Relaxed structures from a DFT study of an adlayer of MoCp on Mo/N-terminated β-Mo2N(001)

They can include metastable forms and reference structures, such as a clean host or a free molecule. Learned potentials proposed many of the starting structures, and made any amorphous part.

A slab (C25H25Mo77N36), relaxed in rev-vdW-DF2 with the first 72 atoms held:
163
Lattice="12.0037 0 0 -3.0009 9.0027 0 0 0 30" pbc="T T F"
Mo 1.511 1.5 6
Mo 7.512 1.5 6
Mo -1.49 4.501 6
Mo 4.511 4.501 6
Mo 1.51 7.502 6
Mo 7.512 7.502 6
N 0.01 0 6.094
N 6.012 0 6.094
N 3.011 3.001 6.094
N 9.013 3.001 6.094
N 0.01 6.002 6.094
N 6.012 6.002 6.094
Mo 4.511 1.5 6.189
Mo 10.513 1.5 6.189
Mo 1.511 4.501 6.189
Mo 7.512 4.501 6.189
Mo -1.49 7.502 6.189
Mo 4.511 7.502 6.189
Mo 3.011 0 7.997
Mo 9.013 0 7.997
Mo 0.01 3.001 7.997
Mo 6.012 3.001 7.997
Mo 3.011 6.002 7.997
Mo 9.013 6.002 7.997
N 1.511 1.5 8.091
N 7.512 1.5 8.091
N -1.49 4.501 8.091
N 4.511 4.501 8.091
N 1.51 7.502 8.091
N 7.512 7.502 8.091
Mo 0.01 0 8.185
Mo 6.012 0 8.185
Mo 3.011 3.001 8.185
Mo 9.013 3.001 8.185
Mo 0.01 6.002 8.185
Mo 6.012 6.002 8.185
Mo 4.511 1.5 9.993
Mo 10.513 1.5 9.993
Mo 1.511 4.501 9.993
Mo 7.512 4.501 9.993
Mo -1.49 7.502 9.993
Mo 4.511 7.502 9.993
N 3.011 0 10.088
N 9.013 0 10.088
N 0.01 3.001 10.088
N 6.012 3.001 10.088
N 3.011 6.002 10.088
N 9.013 6.002 10.088
Mo 1.511 1.5 10.182
Mo 7.512 1.5 10.182
Mo -1.49 4.501 10.182
Mo 4.511 4.501 10.182
Mo 1.51 7.502 10.182
Mo 7.512 7.502 10.182
Mo 0.01 0 11.99
Mo 6.012 0 11.99
Mo 3.011 3.001 11.99
Mo 9.013 3.001 11.99
Mo 0.01 6.002 11.99
Mo 6.012 6.002 11.99
N 4.511 1.5 12.084
N 10.513 1.5 12.084
N 1.511 4.501 12.084
N 7.512 4.501 12.084
N -1.49 7.502 12.084
N 4.511 7.502 12.084
Mo 3.011 0 12.178
Mo 9.013 0 12.178
Mo 0.01 3.001 12.178
Mo 6.012 3.001 12.178
Mo 3.011 6.002 12.178
Mo 9.013 6.002 12.178
Mo 7.511 1.512 13.907
N 0.029 0.002 14.041
N 3.008 3.018 14.031
N 6.009 6.023 14.029
Mo 1.525 7.508 13.954
N 6.018 0.017 14.089
Mo 1.501 1.532 14.069
N 9.006 2.994 14.102
Mo 4.46 4.535 14.069
N 0.009 6.006 14.072
Mo 7.598 7.444 14.09
Mo 4.489 1.451 14.215
Mo 10.527 1.513 14.224
Mo 1.511 4.537 14.233
Mo 7.536 4.541 14.208
Mo 10.482 4.502 14.181
Mo -1.499 7.469 14.215
Mo 4.422 7.455 14.201
Mo 9.015 0.013 16.023
Mo 3.064 0.081 16.026
N 7.496 1.487 16.012
Mo 3.009 6.054 16.023
N 1.504 7.547 15.985
Mo 11.89 0.016 16.086
N 1.512 1.503 16.137
Mo -0.031 2.926 16.082
Mo 3.12 2.941 16.086
Mo 6.031 2.985 16.054
Mo 6.019 5.903 16.058
Mo 8.939 5.942 16.073
Mo -0.04 5.993 16.111
Mo 5.956 0.058 16.23
Mo 9.075 3.092 16.189
N 4.443 4.553 16.188
N 7.478 7.451 16.176
N -1.456 4.546 16.367
Mo 10.186 1.324 17.713
H 0.988 0.121 17.945
H 2.299 3.48 17.88
Mo 7.288 4.311 17.927
Mo 4.758 1.598 18.004
H 0.71 2.845 18.002
H 9.439 6.635 18.005
Mo 1.29 7.335 17.969
Mo 7.55 1.468 18.137
H 6.839 7.293 18.425
C 3.114 3.007 18.497
C 8.668 5.986 18.505
C 0.227 0.663 18.573
C 0.121 2.127 18.625
H 4.52 4.755 18.566
H -0.479 4.963 18.607
C 7.338 6.437 18.861
H 4.588 7.597 18.922
C 4.213 3.797 18.981
C 0.109 5.728 19.099
H 2.18 1.135 19.385
C 2.953 1.889 19.399
H 9.905 4.312 19.407
H 2.092 4.714 19.4
C 8.985 4.879 19.382
C 4.709 8.554 19.425
C 1.469 5.586 19.522
H -1.351 7.398 19.473
H 6.929 8.881 19.464
C 8.927 0.292 19.6
C -0.359 6.988 19.588
C 0.038 0.211 19.933
C 6.867 5.62 19.915
C 6.679 0.316 20.03
C -0.142 2.491 19.979
H 5.642 0.027 20.095
C 4.713 3.167 20.132
C 7.873 4.671 20.237
C 8.632 1.487 20.329
C 1.831 6.745 20.251
C 0.704 7.608 20.289
H 9.008 8.175 20.259
C 3.959 2.004 20.387
H -0.231 3.506 20.359
H 5.888 5.709 20.383
C 7.25 1.497 20.576
H 9.359 2.224 20.651
H 5.526 3.549 20.733
H 2.8 6.919 20.709
C -0.178 1.319 20.757
H 0.631 8.562 20.794
H 7.823 3.939 21.034
H 4.107 1.348 21.241
H 6.718 2.232 21.157
H -0.384 1.276 21.826

A slab (C30H30Mo78N36), relaxed in rev-vdW-DF2 with the first 72 atoms held:
174
Lattice="12.0037 0 0 -3.0009 9.0027 0 0 0 30" pbc="T T F"
Mo 1.511 1.5 6
Mo 7.512 1.5 6
Mo -1.49 4.501 6
Mo 4.511 4.501 6
Mo 1.51 7.502 6
Mo 7.512 7.502 6
N 0.01 0 6.094
N 6.012 0 6.094
N 3.011 3.001 6.094
N 9.013 3.001 6.094
N 0.01 6.002 6.094
N 6.012 6.002 6.094
Mo 4.511 1.5 6.189
Mo 10.513 1.5 6.189
Mo 1.511 4.501 6.189
Mo 7.512 4.501 6.189
Mo -1.49 7.502 6.189
Mo 4.511 7.502 6.189
Mo 3.011 0 7.997
Mo 9.013 0 7.997
Mo 0.01 3.001 7.997
Mo 6.012 3.001 7.997
Mo 3.011 6.002 7.997
Mo 9.013 6.002 7.997
N 1.511 1.5 8.091
N 7.512 1.5 8.091
N -1.49 4.501 8.091
N 4.511 4.501 8.091
N 1.51 7.502 8.091
N 7.512 7.502 8.091
Mo 0.01 0 8.185
Mo 6.012 0 8.185
Mo 3.011 3.001 8.185
Mo 9.013 3.001 8.185
Mo 0.01 6.002 8.185
Mo 6.012 6.002 8.185
Mo 4.511 1.5 9.993
Mo 10.513 1.5 9.993
Mo 1.511 4.501 9.993
Mo 7.512 4.501 9.993
Mo -1.49 7.502 9.993
Mo 4.511 7.502 9.993
N 3.011 0 10.088
N 9.013 0 10.088
N 0.01 3.001 10.088
N 6.012 3.001 10.088
N 3.011 6.002 10.088
N 9.013 6.002 10.088
Mo 1.511 1.5 10.182
Mo 7.512 1.5 10.182
Mo -1.49 4.501 10.182
Mo 4.511 4.501 10.182
Mo 1.51 7.502 10.182
Mo 7.512 7.502 10.182
Mo 0.01 0 11.99
Mo 6.012 0 11.99
Mo 3.011 3.001 11.99
Mo 9.013 3.001 11.99
Mo 0.01 6.002 11.99
Mo 6.012 6.002 11.99
N 4.511 1.5 12.084
N 10.513 1.5 12.084
N 1.511 4.501 12.084
N 7.512 4.501 12.084
N -1.49 7.502 12.084
N 4.511 7.502 12.084
Mo 3.011 0 12.178
Mo 9.013 0 12.178
Mo 0.01 3.001 12.178
Mo 6.012 3.001 12.178
Mo 3.011 6.002 12.178
Mo 9.013 6.002 12.178
Mo 1.514 1.491 13.95
N 6.014 0.004 14.025
N 3.01 3.013 14.05
N 0.021 6.005 14.03
Mo 1.499 7.516 14.033
Mo 7.513 1.488 14.132
N 9.026 3 14.069
Mo -1.493 4.522 14.125
N 6.006 6.002 14.054
Mo 7.457 7.55 14.14
N -2.982 8.99 14.062
Mo 10.513 1.442 14.208
Mo 4.511 1.524 14.239
Mo 1.516 4.501 14.222
Mo 4.46 4.545 14.167
Mo 7.504 4.488 14.235
Mo -1.491 7.486 14.238
Mo 4.516 7.495 14.229
Mo 6.067 2.916 15.944
Mo 9.018 5.965 15.92
Mo 3.021 0.068 15.991
N 1.548 1.542 15.984
Mo 9.142 2.848 16.091
Mo 0.054 2.98 16.139
Mo 2.99 3.133 16.129
Mo 0.02 5.884 16.086
Mo 2.918 6.087 16.115
Mo 5.994 6.067 16.107
Mo 3.117 8.936 16.097
N 10.449 4.492 16.244
N 1.446 7.534 16.175
Mo 6.004 8.997 16.163
Mo 8.899 8.972 16.169
N 7.512 1.5 16.324
N 4.692 4.39 16.319
N 7.545 7.438 16.359
H -0.704 6.367 17.933
Mo 1.555 1.369 18.033
Mo 10.83 1.391 17.951
H 7.012 4.504 18.095
Mo 4.105 5.196 18.08
Mo 4.305 7.655 18.116
H 4.776 2.507 18.164
Mo 1.558 4.196 18.316
H 0.68 8.18 18.266
Mo 6.966 7.667 18.373
H 8.047 1.955 18.526
H 10.482 3.834 18.51
H 9.377 5.636 18.489
H -1.979 7.596 18.511
C -0.14 5.619 18.554
C 7.181 5.339 18.772
C -0.065 8.705 18.857
C -0.673 4.336 18.959
C 8.46 5.934 18.993
C -1.436 8.361 19.04
C 4.756 3.12 19.076
C 8.842 1.912 19.269
H 2.584 2.994 19.425
H 2.605 8.578 19.416
H 5.784 8.75 19.542
C 0.8 6.015 19.566
H 1.325 6.952 19.64
C 9.508 0.658 19.657
C 3.517 3.656 19.654
C 3.223 0.758 19.758
C 6.295 5.861 19.763
H 4.198 1.194 19.925
H 6.735 2.714 19.943
C 1 0.261 19.99
H 5.295 5.538 20.045
C 5.714 3.034 20.087
C 0.017 3.924 20.125
C 3.395 8.255 20.126
C 8.376 6.752 20.156
C 8.993 2.829 20.338
H 3.038 6.033 20.309
H -0.008 0.26 20.366
C 2.033 1.117 20.432
H 8.611 3.847 20.362
C 0.887 4.976 20.507
C 7.039 6.727 20.605
H -0.149 3 20.664
C 3.446 6.937 20.735
H 9.207 7.229 20.657
C 10.022 0.91 20.989
H 6.985 1.229 21.043
C 6.892 0.158 21.137
C 3.823 3.812 21.067
H 1.944 1.886 21.194
C 5.138 3.445 21.31
C 9.709 2.21 21.376
H 1.515 4.995 21.389
H 6.615 7.253 21.456
H 10.544 0.19 21.616
H 3.147 4.184 21.832
C 4.032 7.045 21.99
C 4.287 8.425 22.24
H 9.989 2.676 22.321
H 5.651 3.504 22.269
H 4.254 6.219 22.664
H 4.731 8.839 23.145

A slab (C30H30Mo78N36), relaxed in rev-vdW-DF2 with the first 72 atoms held:
174
Lattice="12.0037 0 0 -3.0009 9.0027 0 0 0 30" pbc="T T F"
Mo 1.511 1.5 6
Mo 7.512 1.5 6
Mo -1.49 4.501 6
Mo 4.511 4.501 6
Mo 1.51 7.502 6
Mo 7.512 7.502 6
N 0.01 0 6.094
N 6.012 0 6.094
N 3.011 3.001 6.094
N 9.013 3.001 6.094
N 0.01 6.002 6.094
N 6.012 6.002 6.094
Mo 4.511 1.5 6.189
Mo 10.513 1.5 6.189
Mo 1.511 4.501 6.189
Mo 7.512 4.501 6.189
Mo -1.49 7.502 6.189
Mo 4.511 7.502 6.189
Mo 3.011 0 7.997
Mo 9.013 0 7.997
Mo 0.01 3.001 7.997
Mo 6.012 3.001 7.997
Mo 3.011 6.002 7.997
Mo 9.013 6.002 7.997
N 1.511 1.5 8.091
N 7.512 1.5 8.091
N -1.49 4.501 8.091
N 4.511 4.501 8.091
N 1.51 7.502 8.091
N 7.512 7.502 8.091
Mo 0.01 0 8.185
Mo 6.012 0 8.185
Mo 3.011 3.001 8.185
Mo 9.013 3.001 8.185
Mo 0.01 6.002 8.185
Mo 6.012 6.002 8.185
Mo 4.511 1.5 9.993
Mo 10.513 1.5 9.993
Mo 1.511 4.501 9.993
Mo 7.512 4.501 9.993
Mo -1.49 7.502 9.993
Mo 4.511 7.502 9.993
N 3.011 0 10.088
N 9.013 0 10.088
N 0.01 3.001 10.088
N 6.012 3.001 10.088
N 3.011 6.002 10.088
N 9.013 6.002 10.088
Mo 1.511 1.5 10.182
Mo 7.512 1.5 10.182
Mo -1.49 4.501 10.182
Mo 4.511 4.501 10.182
Mo 1.51 7.502 10.182
Mo 7.512 7.502 10.182
Mo 0.01 0 11.99
Mo 6.012 0 11.99
Mo 3.011 3.001 11.99
Mo 9.013 3.001 11.99
Mo 0.01 6.002 11.99
Mo 6.012 6.002 11.99
N 4.511 1.5 12.084
N 10.513 1.5 12.084
N 1.511 4.501 12.084
N 7.512 4.501 12.084
N -1.49 7.502 12.084
N 4.511 7.502 12.084
Mo 3.011 0 12.178
Mo 9.013 0 12.178
Mo 0.01 3.001 12.178
Mo 6.012 3.001 12.178
Mo 3.011 6.002 12.178
Mo 9.013 6.002 12.178
Mo 1.457 1.533 14.017
N 3.006 2.985 14.047
N 0.018 5.989 14.022
N 3.025 8.995 14.047
Mo 7.51 1.505 14.136
N 9.021 2.994 14.057
Mo -1.497 4.516 14.121
Mo 4.485 4.52 14.065
N 6.021 5.992 14.059
Mo 1.517 7.482 14.095
Mo 7.482 7.536 14.094
N -2.997 8.993 14.067
Mo 4.549 1.52 14.231
Mo 10.524 1.471 14.224
Mo 1.526 4.475 14.212
Mo 7.516 4.488 14.236
Mo -1.508 7.49 14.224
Mo 4.528 7.469 14.213
Mo 3.072 0.021 15.888
Mo 9.056 5.995 15.934
Mo 6.029 2.924 15.954
Mo 3.005 6.008 16.008
N 1.567 1.432 16.101
Mo 9.114 2.848 16.096
Mo 0.003 3.005 16.121
Mo 2.99 3.078 16.13
Mo 0.067 5.944 16.073
Mo 5.966 6.04 16.144
Mo 3.146 8.89 16.09
Mo 6.01 8.973 16.136
Mo 11.931 0.063 16.181
N 4.614 4.415 16.207
N 10.488 4.492 16.234
N 1.525 7.492 16.188
N 7.562 7.454 16.232
N 7.499 1.492 16.302
H 0.847 8.744 17.808
H -0.675 6.621 17.884
Mo 1.601 4.524 18.013
Mo 10.577 1.4 18.081
Mo 1.368 1.809 18.084
H 9.512 5.435 18.1
Mo 4.448 7.296 18.081
H 6.99 4.578 18.168
Mo 4.244 4.842 18.169
Mo 7.17 7.645 18.254
C 3.092 0.274 18.417
C -0.006 5.99 18.525
H 7.569 1.257 18.58
H -1.678 7.958 18.587
C 8.716 5.898 18.689
H -1.211 4.135 18.849
C 7.373 5.409 18.76
H 4.362 1.99 18.966
H 1.68 7.388 18.987
C -1.099 8.762 18.999
C 8.485 1.422 19.135
C 3.461 1.43 19.159
C -0.389 4.762 19.154
C 1.16 6.468 19.201
H 8.579 3.636 19.346
H 6.063 2.704 19.407
C 9.022 2.666 19.529
H 5.239 0.056 19.661
C 9.339 0.391 19.655
C 8.931 6.739 19.831
H 5.897 8.368 19.816
H 3.517 3.708 19.877
C 6.742 6.046 19.866
H 3.583 6.672 20
C 1.558 0.575 20.108
C 2.531 1.604 20.211
C 5.728 3.324 20.238
C 0.574 4.462 20.153
C 1.512 5.524 20.194
H -2.127 7.13 20.176
C 4.471 4.036 20.344
H 5.76 5.826 20.259
C 3.931 7.689 20.302
C 10.348 1.033 20.444
C 10.151 2.42 20.358
C 2.972 8.778 20.407
C 7.723 6.84 20.524
H 0.754 0.402 20.806
H 0.596 3.591 20.797
H 10.705 3.176 20.898
H 2.318 5.622 20.907
H 2.59 2.349 20.999
H 11.049 0.525 21.09
C 6.451 3.546 21.402
H 7.551 7.409 21.435
C 6.15 0.42 21.612
H 7.446 3.16 21.613
C 4.661 7.713 21.571
C 4.434 4.583 21.68
H 5.389 6.978 21.896
H 5.588 1.281 21.958
H 3.627 5.149 22.136
C 5.643 4.297 22.301
C 4.198 8.762 22.33
H 7.556 0.033 23.323
H 5.927 4.605 23.307

A slab (C30H30Mo78N36), relaxed in rev-vdW-DF2 with the first 72 atoms held:
174
Lattice="12.0037 0 0 -3.0009 9.0027 0 0 0 30" pbc="T T F"
Mo 1.511 1.5 6
Mo 7.512 1.5 6
Mo -1.49 4.501 6
Mo 4.511 4.501 6
Mo 1.51 7.502 6
Mo 7.512 7.502 6
N 0.01 0 6.094
N 6.012 0 6.094
N 3.011 3.001 6.094
N 9.013 3.001 6.094
N 0.01 6.002 6.094
N 6.012 6.002 6.094
Mo 4.511 1.5 6.189
Mo 10.513 1.5 6.189
Mo 1.511 4.501 6.189
Mo 7.512 4.501 6.189
Mo -1.49 7.502 6.189
Mo 4.511 7.502 6.189
Mo 3.011 0 7.997
Mo 9.013 0 7.997
Mo 0.01 3.001 7.997
Mo 6.012 3.001 7.997
Mo 3.011 6.002 7.997
Mo 9.013 6.002 7.997
N 1.511 1.5 8.091
N 7.512 1.5 8.091
N -1.49 4.501 8.091
N 4.511 4.501 8.091
N 1.51 7.502 8.091
N 7.512 7.502 8.091
Mo 0.01 0 8.185
Mo 6.012 0 8.185
Mo 3.011 3.001 8.185
Mo 9.013 3.001 8.185
Mo 0.01 6.002 8.185
Mo 6.012 6.002 8.185
Mo 4.511 1.5 9.993
Mo 10.513 1.5 9.993
Mo 1.511 4.501 9.993
Mo 7.512 4.501 9.993
Mo -1.49 7.502 9.993
Mo 4.511 7.502 9.993
N 3.011 0 10.088
N 9.013 0 10.088
N 0.01 3.001 10.088
N 6.012 3.001 10.088
N 3.011 6.002 10.088
N 9.013 6.002 10.088
Mo 1.511 1.5 10.182
Mo 7.512 1.5 10.182
Mo -1.49 4.501 10.182
Mo 4.511 4.501 10.182
Mo 1.51 7.502 10.182
Mo 7.512 7.502 10.182
Mo 0.01 0 11.99
Mo 6.012 0 11.99
Mo 3.011 3.001 11.99
Mo 9.013 3.001 11.99
Mo 0.01 6.002 11.99
Mo 6.012 6.002 11.99
N 4.511 1.5 12.084
N 10.513 1.5 12.084
N 1.511 4.501 12.084
N 7.512 4.501 12.084
N -1.49 7.502 12.084
N 4.511 7.502 12.084
Mo 3.011 0 12.178
Mo 9.013 0 12.178
Mo 0.01 3.001 12.178
Mo 6.012 3.001 12.178
Mo 3.011 6.002 12.178
Mo 9.013 6.002 12.178
N 9.024 2.99 14.016
Mo 4.496 4.522 13.96
Mo 7.455 7.545 14.015
N -2.991 8.989 14.05
Mo 1.462 1.53 14.074
Mo 7.51 1.509 14.105
N 3.022 2.993 14.059
Mo -1.487 4.486 14.132
N 0.028 5.991 14.059
N 6.011 6 14.074
Mo 1.515 7.508 14.141
N 3.026 8.999 14.06
Mo 4.517 1.487 14.233
Mo 10.53 1.482 14.216
Mo 1.525 4.456 14.216
Mo 7.499 4.503 14.229
Mo -1.454 7.507 14.235
Mo 4.529 7.487 14.23
Mo 6.028 3.013 15.948
Mo 9.073 6.024 15.905
Mo 0.018 8.933 15.948
N 4.548 4.478 16.028
Mo 8.994 0.008 16.115
Mo -0.022 0.073 16.134
Mo 0.04 3.03 16.065
Mo 3.021 2.957 16.128
Mo 9.092 2.978 16.07
Mo 0.168 5.868 16.108
Mo 3.027 5.976 16.123
N 7.58 7.435 16.104
Mo 3.091 8.863 16.113
N 1.596 1.407 16.224
N 7.494 1.514 16.218
N -1.46 4.511 16.236
Mo 5.938 6.07 16.185
N 1.487 7.499 16.285
H 8.389 3.7 17.834
H 9.734 5.714 17.943
Mo 10.605 1.52 17.985
Mo 4.335 4.455 18.079
Mo 4.418 7.296 18.096
Mo 7.284 7.787 18.084
Mo 1.273 1.879 18.194
Mo 1.618 4.331 18.161
H 6.367 2.1 18.291
H 5.053 0.303 18.372
H 3.75 1.566 18.424
H 7.852 1.151 18.526
C 9.032 3.021 18.463
H 7.177 4.914 18.533
C 8.963 6.231 18.537
H 1.457 6.735 18.614
C 5.641 2.663 18.862
C 2.654 8.585 18.918
C 8.597 1.77 18.984
C 4.253 2.368 18.955
C 7.719 5.722 18.992
H -1.291 4.341 19.11
C 2.316 7.211 19.083
C 10.159 3.428 19.238
H -1.822 7.935 19.24
C 9.265 7.378 19.32
H -0.076 8.634 19.36
H -0.794 6.067 19.613
H 0.44 0.696 19.917
C 3.67 3.218 19.934
C 5.929 3.619 19.878
C 3.668 8.879 19.878
C 3.192 6.652 20.045
C 9.453 1.393 20.05
H 0.485 3.676 20.051
C 7.26 6.536 20.066
C 2.647 0.277 20.194
H 7.006 0.858 20.165
C 10.413 2.427 20.211
H 6.915 3.948 20.178
C 0.849 4.684 20.342
C 8.237 7.554 20.277
C 1.41 1.014 20.35
H 2.688 3.082 20.365
C -0.136 5.763 20.418
C 4.726 3.995 20.496
H 3.078 5.677 20.479
C 4.04 7.685 20.518
H 6.362 6.364 20.646
H 9.358 0.498 20.656
H 11.178 2.468 20.977
H 8.233 8.308 21.059
C 3.422 0.478 21.327
H 4.634 4.688 21.329
H 4.772 7.6 21.318
H 4.417 0.069 21.492
C -0.065 6.372 21.647
C 1.439 1.558 21.687
C 1.49 4.697 21.665
H 2.229 3.987 22.023
H -0.658 7.222 21.974
H 0.659 2.14 22.17
C 2.666 1.245 22.258
C 0.942 5.705 22.422
H 2.997 1.543 23.253
H 1.218 5.95 23.448
